Relaxed surfaces of Tl2MnNiO6 (R3)

Miller indices refer to the conventional cell with roughly a = 5.3 Å, c = 14.6 Å. A slab's termination, or an adsorbate's site, needn't be the most stable one. Unless it was free, the lattice is the bulk crystal's, which may come from another functional.

A (0001) slab (3 Mn, 3 Ni, 18 O and 6 Tl atoms, net moment 3 μB), relaxed in r2SCAN+U with the first 10 atoms held:
30
Lattice="5.3314 0 0 -2.6657 4.6171 0 0 0 27.6901" pbc="T T F"
Tl 0 3.078 11.986
O 1.643 0.24 12.704
O 4.303 1.303 12.704
O 2.052 3.075 12.704
Mn 2.666 1.539 13.689
Ni 0 0 13.975
O 3.512 0.277 14.877
O 1.15 1.437 14.877
O 3.335 2.903 14.877
Tl 0 3.078 15.704
Tl 0 0 7.622
O -0.986 1.831 7.896
O 1.573 2.848 7.896
O -0.588 4.555 7.896
Mn 0 3.078 8.91
Ni 2.666 1.539 9.052
O 0.861 1.796 10.078
O -1.541 2.974 10.078
O 0.68 4.465 10.078
Tl 0 0 10.942
Tl 2.666 1.539 16.729
O -0.645 1.516 17.536
O 1.675 3.3 17.536
O -1.03 4.418 17.536
Mn 0 0 18.591
Ni 0 3.078 18.73
O 0.601 1.42 19.712
O -1.737 3.387 19.712
O 1.135 4.428 19.712
Tl 2.666 1.539 20.022
